Relaxed crystal structures

BaZnP2O7 (P-1), relaxed in r2SCAN+rVV10:
{"group": "P-1", "cell": {"a": 5.295, "b": 7.243, "c": 7.554, "alpha": 102.44, "beta": 92.19, "gamma": 94.08}, "sites": [["Ba", "2i", 0.2041, 0.2744, 0.4297], ["Zn", "2i", 0.2021, 0.113, 0.8946], ["P", "2i", 0.2953, 0.7696, 0.2887], ["P", "2i", 0.2937, 0.6844, 0.9016], ["O", "2i", 0.0632, 0.8863, 0.2995], ["O", "2i", 0.1076, 0.8415, 0.9068], ["O", "2i", 0.2169, 0.5129, 0.7568], ["O", "2i", 0.2706, 0.6239, 0.094], ["O", "2i", 0.2942, 0.6529, 0.4318], ["O", "2i", 0.4334, 0.2319, 0.1026], ["O", "2i", 0.4596, 0.1039, 0.7017]]}

Ba2Lu(BO3)2Cl (P21/m), relaxed in r2SCAN+rVV10:
{"group": "P2_1/m", "cell": {"a": 6.372, "b": 5.257, "c": 11.119, "beta": 96.68}, "sites": [["Ba", "2e", 0.09, 0.25, 0.2038], ["Ba", "2e", 0.3438, 0.25, 0.5756], ["Lu", "2e", 0.3486, 0.25, 0.9151], ["B", "2e", 0.6233, 0.25, 0.271], ["B", "2e", 0.7895, 0.25, 0.9286], ["O", "2e", 0.4759, 0.25, 0.3517], ["O", "2e", 0.9953, 0.25, 0.91], ["O", "4f", 0.291, 0.5257, 0.766], ["O", "4f", 0.3277, 0.5294, 0.0651], ["Cl", "2e", 0.852, 0.25, 0.588]]}

Ba5Tl2I2 (Cmce), relaxed in r2SCAN+rVV10:
{"group": "Cmce", "cell": {"a": 17.644, "b": 9.408, "c": 9.407}, "sites": [["Ba", "4a", 0, 0, 0], ["Ba", "16g", 0.1262, 0.1637, 0.3398], ["Tl", "8f", 0, 0.1284, 0.6283], ["I", "8d", 0.2047, 0, 0]]}

BaGa2I6 (R3), relaxed in r2SCAN+rVV10:
{"group": "R3", "cell": {"a": 7.591, "c": 23.478}, "sites": [["Ba", "3a", 0, 0, 0], ["Ga", "3a", 0, 0, 0.2804], ["Ga", "3a", 0, 0, 0.3831], ["I", "9b", 0.002, 0.3602, 0.0912], ["I", "9b", 0.008, 0.654, 0.9053]]}

BaGa2I6 (P42/m), relaxed in r2SCAN+rVV10:
{"group": "P4_2/m", "cell": {"a": 8.249, "c": 12.211}, "sites": [["Ba", "2e", 0, 0, 0.25], ["Ga", "4j", 0.6316, 0.939, 0], ["I", "4j", 0.8391, 0.1853, 0], ["I", "8k", 0.6847, 0.7533, 0.1681]]}

CaGa2I6 (P42/m), relaxed in r2SCAN+rVV10:
{"group": "P4_2/m", "cell": {"a": 8.036, "c": 11.902}, "sites": [["Ca", "2e", 0, 0, 0.25], ["Ga", "4j", 0.6395, 0.9481, 0], ["I", "4j", 0.8502, 0.1957, 0], ["I", "8k", 0.7058, 0.7649, 0.1751]]}

CaGa2I6 (R3), relaxed in r2SCAN+rVV10:
{"group": "R3", "cell": {"a": 7.349, "c": 22.925}, "sites": [["Ca", "3a", 0, 0, 0], ["Ga", "3a", 0, 0, 0.281], ["Ga", "3a", 0, 0, 0.3846], ["I", "9b", 0.0022, 0.3294, 0.0899], ["I", "9b", 0.002, 0.674, 0.9097]]}
